Relaxed surfaces of ZnNNi3 (Pm-3m)

Miller indices refer to the conventional cell with roughly a = 3.7 Å. A slab's termination, or an adsorbate's site, needn't be the most stable one. Unless it was free, the lattice is the bulk crystal's, which may come from another functional.

A (100) slab with NH3 added as an adsorbate (H3N5Ni12Zn4), relaxed in RPBE with the first 10 atoms held:
24
Lattice="3.7994 3.7994 0 -3.7994 3.7994 0 0 0 19.6791" pbc="T T F"
N -1.9 1.9 5.692
N 1.9 1.9 5.692
Ni 0 1.9 5.857
Ni -1.9 3.799 5.857
Ni 1.9 3.799 5.857
Ni 0 5.699 5.857
Zn 0 0 7.64
Ni -1.9 1.9 7.64
Ni 1.9 1.9 7.64
Zn 0 3.799 7.64
Ni -0.001 1.9 9.52
N 1.9 1.9 9.543
Ni -1.901 3.799 9.515
Ni 1.898 3.8 9.515
Ni 0 5.699 9.509
N -1.9 1.9 9.593
Zn -0.001 0.006 11.37
Zn -0.001 3.793 11.37
Ni -1.891 5.699 11.377
Ni 1.886 5.699 11.445
N 1.83 5.699 13.499
H 0.859 5.699 13.826
H -1.508 2.728 13.885
H 2.291 4.87 13.885

A (100) slab with NH3 added as an adsorbate (H3N5Ni12Zn4), relaxed in RPBE with the first 10 atoms held:
24
Lattice="3.7994 3.7994 0 -3.7994 3.7994 0 0 0 19.6791" pbc="T T F"
Zn 0 0 5.692
Zn 0 3.799 5.692
Ni -1.9 1.9 5.799
Ni 1.9 1.9 5.799
N -1.9 1.9 7.64
Ni 0 1.9 7.64
N 1.9 1.9 7.64
Ni -1.9 3.799 7.64
Ni 1.9 3.799 7.64
Ni 0 5.699 7.64
Ni 1.899 1.964 9.549
Zn 0.014 3.8 9.539
Zn 3.785 3.8 9.541
Ni 1.899 5.635 9.549
Ni 0 1.9 11.296
Ni -1.895 3.8 11.262
Ni 0 5.7 11.296
N -1.899 1.924 11.468
N -1.899 5.676 11.468
Ni 1.89 3.801 11.587
N 1.851 3.792 13.768
H 2.222 2.909 14.122
H 0.891 3.898 14.099
H 2.41 4.56 14.144
